Relaxed structures from a DFT study of Zr in place of Hf at the 180° domain wall on (100) in polar orthorhombic (Pca21) Hf0.5Zr0.5O2

They can include metastable forms and reference structures, such as a clean host or a free molecule. Learned potentials proposed many of the starting structures, and made any amorphous part.

The defect with the wall at one place (Hf31O128Zr33), relaxed in r2SCAN+rVV10:
192
Lattice="5.0629 5.039 0 -5.0629 5.039 0 -0.0854 -0.0874 41.9046" pbc="T T T"
Hf -4.948 4.936 0.157
Hf 0.115 4.936 0.157
O -2.817 5.784 0.582
O 2.245 5.784 0.582
O -1.222 3.43 1.25
O -1.222 8.469 1.251
O 1.294 3.596 1.36
O 1.294 8.635 1.36
O -0.466 0.802 1.918
O -0.466 5.841 1.919
Zr -2.412 4.908 2.439
Zr 2.651 4.908 2.439
Hf 0.076 2.572 2.771
Hf 0.076 7.611 2.77
O -3.096 6.657 3.225
O 1.967 6.657 3.224
O -1.162 3.946 3.849
O 3.901 3.946 3.849
O -3.714 3.933 3.989
O 1.349 3.933 3.989
O -0.588 1.57 4.51
O -0.588 6.609 4.51
Zr -2.446 2.562 5.052
Zr -2.446 7.601 5.052
Hf 0.084 4.901 5.391
Hf 0.084 9.94 5.391
O -3.138 5.878 5.876
O 1.925 5.878 5.876
O -1.175 3.533 6.452
O -1.175 8.572 6.452
O 1.341 3.536 6.618
O 1.341 8.575 6.618
O -0.602 0.865 7.131
O -0.602 5.904 7.132
Zr -2.452 4.912 7.678
Zr 2.611 4.912 7.678
Hf 0.074 2.568 8.012
Hf 0.074 7.607 8.012
O -3.152 6.63 8.508
O 1.911 6.63 8.508
O -1.182 3.935 9.071
O 3.881 3.935 9.071
O -3.729 3.936 9.243
O 1.334 3.936 9.243
O -0.614 1.565 9.754
O -0.614 6.604 9.754
Zr -2.461 2.56 10.303
Zr -2.462 7.599 10.303
Hf 0.068 4.905 10.636
Hf 0.068 9.944 10.636
O -3.161 5.883 11.135
O 1.902 5.883 11.135
O -1.19 3.539 11.694
O -1.19 8.578 11.694
O 1.326 3.537 11.867
O 1.326 8.576 11.867
O -0.622 0.87 12.378
O -0.622 5.909 12.379
Zr -2.469 4.914 12.927
Zr 2.594 4.914 12.927
Hf 0.06 2.569 13.26
Hf 0.061 7.608 13.26
O -3.168 6.631 13.76
O 1.895 6.631 13.76
O -1.197 3.934 14.319
O 3.866 3.934 14.318
O -3.744 3.938 14.49
O 1.319 3.938 14.491
O -0.628 1.566 15.004
O -0.628 6.605 15.005
Zr -2.476 2.561 15.551
Zr -2.476 7.6 15.551
Hf 0.054 4.906 15.885
Hf 0.054 9.944 15.885
O -3.171 5.88 16.382
O 1.891 5.881 16.382
O -1.204 3.541 16.944
O -1.203 8.58 16.942
O 1.312 3.534 17.11
O 1.311 8.573 17.111
O -0.627 0.869 17.635
O -0.628 5.907 17.636
Zr -2.483 4.913 18.174
Zr 2.581 4.913 18.173
Hf 0.051 2.572 18.509
Hf 0.051 7.61 18.511
O -3.169 6.64 19.001
O 1.896 6.64 19.002
O -1.209 3.936 19.569
O 3.855 3.935 19.566
O -3.757 3.947 19.723
O 1.306 3.947 19.722
O -0.616 1.582 20.279
O -0.614 6.62 20.283
Zr -2.488 2.567 20.797
Zr 2.575 2.568 20.795
Hf -5.009 4.907 21.132
Hf 0.05 4.898 21.131
O -3.134 5.853 21.603
O 1.918 5.856 21.608
O -1.227 3.555 22.2
O -1.232 8.612 22.189
O 1.288 3.509 22.314
O 1.291 8.554 22.313
O -0.514 0.821 22.957
O -0.524 5.844 22.958
Zr -2.503 4.919 23.414
Zr 2.564 4.923 23.412
Hf 0.072 2.593 23.74
Zr 0.062 7.622 23.737
O -2.855 6.785 24.118
O 2.213 6.777 24.126
O -1.314 3.82 24.876
O 3.743 3.833 24.885
O 1.2 4.149 24.883
O -3.856 4.154 24.89
O 0.195 1.714 25.604
O 0.194 6.753 25.61
Zr 2.352 2.577 26.028
Zr 2.356 7.617 26.029
Hf -0.151 4.909 26.355
Hf 4.913 4.913 26.354
O -2.115 5.821 26.758
O 2.949 5.824 26.765
O 1.116 3.503 27.444
O 1.116 8.542 27.445
O -1.401 3.551 27.562
O -1.402 8.589 27.563
O 0.487 0.829 28.117
O 0.484 5.865 28.118
Zr -2.69 4.903 28.633
Zr 2.374 4.904 28.632
Hf -0.148 2.567 28.969
Hf -0.148 7.606 28.967
O -2.008 6.64 29.435
O 3.056 6.64 29.437
O -3.952 3.937 30.039
O 1.111 3.936 30.039
O -1.406 3.933 30.192
O 3.658 3.932 30.192
O 0.527 1.57 30.716
O 0.528 6.609 30.716
Zr -2.677 2.558 31.255
Zr 2.386 2.558 31.254
Hf -0.14 4.9 31.59
Hf 4.923 4.9 31.59
O -1.983 5.874 32.079
O 3.079 5.874 32.079
O 1.119 3.533 32.653
O 1.119 8.572 32.653
O -1.398 3.531 32.815
O -1.398 8.57 32.815
O 0.541 0.861 33.337
O 0.541 5.9 33.337
Zr -2.666 4.909 33.878
Zr 2.397 4.908 33.878
Hf -0.135 2.566 34.214
Hf -0.134 7.605 34.214
O -1.975 6.632 34.707
O 3.088 6.632 34.707
O -3.938 3.932 35.274
O 1.125 3.932 35.274
O -1.39 3.94 35.434
O 3.672 3.94 35.434
O 0.545 1.568 35.968
O 0.545 6.606 35.969
Zr -2.661 2.56 36.5
Zr 2.402 2.561 36.5
Hf -0.126 4.899 36.84
Hf -0.126 9.938 36.84
O -1.976 5.868 37.329
O 3.087 5.868 37.329
O 1.133 3.54 37.902
O 1.133 8.579 37.902
O -1.388 3.516 38.033
O -1.388 8.555 38.033
O 0.512 0.836 38.622
O 0.512 5.875 38.623
Zr -2.634 4.901 39.117
Zr 2.429 4.901 39.117
Hf -0.151 2.57 39.454
Hf -0.152 7.608 39.454
O -2.108 6.705 39.914
O 2.955 6.705 39.914
O -3.851 3.851 40.532
O 1.211 3.851 40.532
O -1.308 4.063 40.632
O 3.755 4.063 40.632
O 0.188 1.658 41.269
O 0.187 6.698 41.269
Zr -2.639 2.522 41.734
Zr 2.424 2.522 41.735

The defect with the wall at one place (Hf31O128Zr33), relaxed in r2SCAN+rVV10:
192
Lattice="5.0629 5.039 0 -5.0629 5.039 0 -0.0854 -0.0874 41.9046" pbc="T T T"
Hf -4.948 4.937 0.157
Hf 0.115 4.937 0.157
O -2.818 5.784 0.582
O 2.245 5.784 0.582
O -1.223 3.429 1.25
O -1.223 8.468 1.251
O 1.294 3.596 1.36
O 1.294 8.635 1.36
O -0.466 0.801 1.919
O -0.466 5.84 1.919
Zr -2.411 4.906 2.439
Zr 2.652 4.907 2.439
Hf 0.076 2.57 2.771
Hf 0.076 7.609 2.771
O -3.095 6.656 3.225
O 1.968 6.656 3.225
O -1.162 3.943 3.85
O 3.901 3.944 3.85
O -3.713 3.931 3.99
O 1.35 3.931 3.989
O -0.587 1.568 4.511
O -0.586 6.607 4.511
Zr -2.445 2.558 5.052
Zr -2.445 7.598 5.052
Hf 0.086 4.898 5.391
Hf 0.086 9.937 5.391
O -3.135 5.875 5.877
O 1.928 5.875 5.877
O -1.173 3.529 6.453
O -1.173 8.568 6.453
O 1.343 3.533 6.618
O 1.343 8.571 6.618
O -0.6 0.861 7.133
O -0.6 5.9 7.133
Zr -2.449 4.907 7.679
Zr 2.613 4.907 7.679
Hf 0.077 2.563 8.013
Hf 0.077 7.602 8.013
O -3.149 6.624 8.509
O 1.914 6.624 8.509
O -1.179 3.93 9.072
O 3.884 3.93 9.072
O -3.726 3.93 9.244
O 1.337 3.93 9.244
O -0.61 1.56 9.755
O -0.61 6.599 9.755
Zr -2.458 2.554 10.304
Zr -2.458 7.593 10.304
Hf 0.071 4.899 10.637
Hf 0.072 9.938 10.637
O -3.157 5.876 11.137
O 1.906 5.876 11.136
O -1.185 3.532 11.695
O -1.185 8.571 11.695
O 1.331 3.53 11.869
O 1.331 8.569 11.869
O -0.618 0.863 12.379
O -0.618 5.901 12.379
Zr -2.464 4.906 12.929
Zr 2.599 4.906 12.929
Hf 0.066 2.561 13.261
Hf 0.066 7.6 13.261
O -3.164 6.622 13.761
O 1.899 6.622 13.761
O -1.191 3.926 14.319
O 3.872 3.925 14.318
O -3.738 3.928 14.493
O 1.325 3.928 14.493
O -0.624 1.556 15.004
O -0.624 6.595 15.004
Zr -2.47 2.551 15.553
Zr -2.47 7.591 15.553
Hf 0.06 4.897 15.886
Hf 0.06 9.935 15.885
O -3.169 5.873 16.385
O 1.894 5.873 16.385
O -1.197 3.531 16.943
O -1.197 8.57 16.942
O 1.319 3.527 17.115
O 1.319 8.565 17.115
O -0.628 0.861 17.629
O -0.628 5.899 17.63
Zr -2.476 4.903 18.176
Zr 2.588 4.903 18.176
Hf 0.055 2.559 18.509
Hf 0.056 7.598 18.511
O -3.172 6.623 19.006
O 1.892 6.622 19.008
O -1.202 3.924 19.568
O 3.862 3.924 19.565
O -3.749 3.931 19.734
O 1.313 3.931 19.735
O -0.627 1.558 20.259
O -0.625 6.596 20.263
Zr -2.482 2.551 20.799
Zr -2.482 7.59 20.798
Hf -5.007 4.896 21.134
Hf 0.052 4.888 21.134
O -3.163 5.866 21.628
O 1.892 5.868 21.632
O -1.207 3.523 22.195
O -1.212 8.577 22.185
O 1.307 3.518 22.348
O 1.311 8.564 22.343
O -0.607 0.843 22.906
O -0.616 5.871 22.905
Zr -2.485 4.893 23.425
Zr 2.582 4.896 23.422
Hf 0.056 2.561 23.761
Zr 0.05 7.594 23.757
O -3.127 6.655 24.228
O 1.945 6.652 24.234
O -1.216 3.906 24.826
O 3.842 3.912 24.833
O -3.761 3.959 24.947
O 1.297 3.955 24.942
O -0.514 1.607 25.586
O -0.526 6.64 25.596
Zr -2.493 2.546 26.041
Zr -2.498 7.582 26.041
Hf -4.985 4.875 26.369
Hf 0.082 4.872 26.369
O -2.879 5.727 26.748
O 2.192 5.727 26.747
O 1.205 3.319 27.513
O -1.312 3.652 27.501
O 1.205 8.359 27.512
O -1.313 8.687 27.502
O 0.18 0.715 28.234
O 0.189 5.753 28.234
Zr -2.708 4.892 28.654
Zr 2.358 4.893 28.654
Hf -0.15 2.557 28.98
Hf -0.149 7.595 28.977
O -2.118 6.69 29.381
O 2.943 6.692 29.383
O -3.943 3.969 30.07
O 1.121 3.969 30.07
O -1.398 3.92 30.186
O 3.665 3.919 30.186
O 0.486 1.605 30.744
O 0.485 6.645 30.744
Zr -2.687 2.568 31.257
Zr 2.376 2.568 31.257
Hf -0.145 4.903 31.592
Hf 4.918 4.903 31.592
O -2.008 5.867 32.058
O 3.055 5.867 32.057
O 1.115 3.534 32.664
O 1.114 8.573 32.664
O -1.402 3.537 32.813
O -1.402 8.576 32.813
O 0.527 0.86 33.343
O 0.527 5.899 33.343
Zr -2.672 4.912 33.878
Zr 2.39 4.912 33.877
Hf -0.138 2.572 34.215
Hf -0.138 7.61 34.215
O -1.985 6.638 34.7
O 3.078 6.638 34.7
O -3.94 3.938 35.278
O 1.123 3.938 35.278
O -1.394 3.944 35.433
O 3.669 3.944 35.433
O 0.538 1.574 35.971
O 0.538 6.613 35.971
Zr -2.664 2.564 36.499
Zr 2.398 2.564 36.499
Hf -0.129 4.902 36.84
Hf -0.128 9.941 36.84
O -1.98 5.871 37.328
O 3.082 5.871 37.328
O 1.131 3.542 37.903
O 1.131 8.581 37.903
O -1.39 3.518 38.033
O -1.39 8.557 38.033
O 0.509 0.837 38.623
O 0.509 5.876 38.623
Zr -2.636 4.902 39.117
Zr 2.427 4.902 39.117
Hf -0.153 2.571 39.454
Hf -0.153 7.61 39.454
O -2.109 6.706 39.914
O 2.954 6.706 39.914
O -3.852 3.852 40.532
O 1.21 3.852 40.532
O -1.309 4.064 40.632
O 3.754 4.064 40.632
O 0.186 1.659 41.269
O 0.186 6.698 41.269
Zr -2.64 2.522 41.735
Zr 2.423 2.522 41.735

The defect with the wall at one place (Hf31O128Zr33), relaxed in r2SCAN+rVV10:
192
Lattice="5.0629 5.039 0 -5.0629 5.039 0 -0.0854 -0.0874 41.9046" pbc="T T T"
Hf -4.95 4.935 0.157
Hf 0.113 4.935 0.157
O -2.82 5.784 0.582
O 2.243 5.784 0.582
O -1.223 3.43 1.251
O -1.223 8.468 1.251
O 1.294 3.595 1.36
O 1.294 8.634 1.36
O -0.466 0.801 1.92
O -0.466 5.84 1.92
Zr -2.412 4.907 2.439
Zr 2.651 4.908 2.439
Hf 0.077 2.571 2.771
Hf 0.076 7.61 2.771
O -3.095 6.657 3.226
O 1.968 6.657 3.225
O -1.161 3.945 3.85
O 3.902 3.945 3.85
O -3.713 3.933 3.99
O 1.35 3.933 3.99
O -0.586 1.57 4.511
O -0.586 6.609 4.511
Zr -2.444 2.562 5.053
Zr -2.444 7.601 5.053
Hf 0.087 4.901 5.391
Hf 0.087 9.94 5.391
O -3.135 5.878 5.877
O 1.928 5.878 5.877
O -1.172 3.533 6.453
O -1.172 8.572 6.453
O 1.345 3.536 6.619
O 1.345 8.575 6.619
O -0.598 0.865 7.133
O -0.598 5.904 7.133
Zr -2.448 4.912 7.679
Zr 2.615 4.912 7.679
Hf 0.079 2.568 8.013
Hf 0.079 7.607 8.013
O -3.147 6.63 8.51
O 1.916 6.63 8.51
O -1.177 3.936 9.072
O 3.886 3.936 9.072
O -3.724 3.936 9.244
O 1.339 3.936 9.244
O -0.608 1.566 9.756
O -0.608 6.605 9.756
Zr -2.455 2.561 10.304
Zr -2.455 7.6 10.304
Hf 0.074 4.906 10.637
Hf 0.074 9.945 10.637
O -3.155 5.884 11.137
O 1.908 5.884 11.137
O -1.182 3.54 11.695
O -1.182 8.579 11.695
O 1.334 3.539 11.869
O 1.334 8.577 11.869
O -0.615 0.871 12.379
O -0.615 5.91 12.379
Zr -2.461 4.915 12.929
Zr 2.603 4.915 12.929
Hf 0.069 2.57 13.261
Hf 0.069 7.608 13.261
O -3.161 6.631 13.762
O 1.902 6.631 13.762
O -1.187 3.936 14.319
O 3.876 3.935 14.318
O -3.734 3.938 14.493
O 1.329 3.938 14.494
O -0.621 1.566 15.003
O -0.621 6.605 15.003
Zr -2.465 2.563 15.553
Zr -2.466 7.602 15.553
Hf 0.064 4.908 15.886
Hf 0.064 9.947 15.885
O -3.166 5.886 16.386
O 1.897 5.886 16.386
O -1.192 3.543 16.943
O -1.192 8.582 16.942
O 1.324 3.54 17.117
O 1.324 8.579 17.117
O -0.625 0.874 17.627
O -0.625 5.913 17.628
Zr -2.471 4.917 18.177
Zr 2.593 4.917 18.177
Hf 0.059 2.572 18.509
Hf 0.06 7.61 18.511
O -3.17 6.634 19.009
O 1.894 6.633 19.011
O -1.196 3.938 19.567
O 3.867 3.937 19.564
O -3.743 3.942 19.739
O 1.319 3.942 19.739
O -0.628 1.57 20.254
O -0.627 6.608 20.257
Zr -2.475 2.566 20.801
Zr -2.476 7.605 20.8
Hf -5.004 4.913 21.134
Hf 0.055 4.905 21.134
O -3.168 5.888 21.634
O 1.887 5.89 21.638
O -1.201 3.539 22.194
O -1.206 8.593 22.185
O 1.314 3.539 22.36
O 1.319 8.585 22.356
O -0.619 0.871 22.888
O -0.628 5.899 22.887
Zr -2.481 4.914 23.428
Zr 2.586 4.916 23.425
Hf 0.057 2.575 23.764
Zr 0.052 7.609 23.759
O -3.155 6.648 24.253
O 1.918 6.645 24.259
O -1.201 3.94 24.822
O 3.858 3.948 24.828
O -3.745 3.956 24.982
O 1.312 3.952 24.975
O -0.599 1.589 25.536
O -0.613 6.62 25.543
Zr -2.475 2.573 26.053
Zr 2.582 2.572 26.053
Hf -5.003 4.908 26.389
Hf 0.06 4.905 26.39
O -3.131 5.857 26.86
O 1.932 5.856 26.858
O -1.214 3.564 27.454
O -1.214 8.602 27.454
O 1.3 3.515 27.57
O 1.301 8.554 27.57
O -0.519 0.826 28.212
O -0.517 5.863 28.214
Zr -2.492 4.925 28.666
Zr 2.571 4.925 28.665
Hf 0.083 2.593 28.994
Hf 0.083 7.632 28.993
O -2.871 6.782 29.373
O 2.192 6.782 29.372
O -1.308 3.819 30.126
O 3.755 3.819 30.126
O -3.854 4.15 30.138
O 1.209 4.149 30.138
O 0.188 1.714 30.859
O 0.189 6.754 30.859
Zr -2.702 2.576 31.279
Zr 2.361 2.576 31.279
Hf -0.145 4.912 31.604
Hf 4.918 4.911 31.604
O -2.115 5.816 32.006
O 2.947 5.816 32.006
O 1.124 3.5 32.695
O 1.124 8.539 32.696
O -1.393 3.548 32.809
O -1.393 8.587 32.809
O 0.487 0.823 33.371
O 0.487 5.862 33.371
Zr -2.681 4.9 33.881
Zr 2.381 4.9 33.881
Hf -0.143 2.566 34.218
Hf -0.142 7.605 34.218
O -2.007 6.643 34.681
O 3.056 6.643 34.681
O -3.943 3.935 35.29
O 1.119 3.935 35.29
O -1.397 3.936 35.432
O 3.666 3.936 35.432
O 0.525 1.574 35.977
O 0.525 6.612 35.977
Zr -2.67 2.559 36.499
Zr 2.393 2.559 36.499
Hf -0.132 4.896 36.842
Hf -0.132 9.935 36.842
O -1.989 5.862 37.321
O 3.074 5.863 37.321
O 1.13 3.535 37.907
O 1.13 8.574 37.907
O -1.392 3.513 38.032
O -1.392 8.552 38.032
O 0.502 0.83 38.625
O 0.502 5.869 38.625
Zr -2.638 4.898 39.117
Zr 2.425 4.898 39.117
Hf -0.155 2.567 39.454
Hf -0.155 7.606 39.454
O -2.114 6.703 39.912
O 2.949 6.703 39.912
O -3.854 3.849 40.534
O 1.209 3.849 40.534
O -1.31 4.061 40.631
O 3.752 4.061 40.631
O 0.181 1.657 41.27
O 0.18 6.696 41.27
Zr -2.64 2.521 41.735
Zr 2.423 2.521 41.735
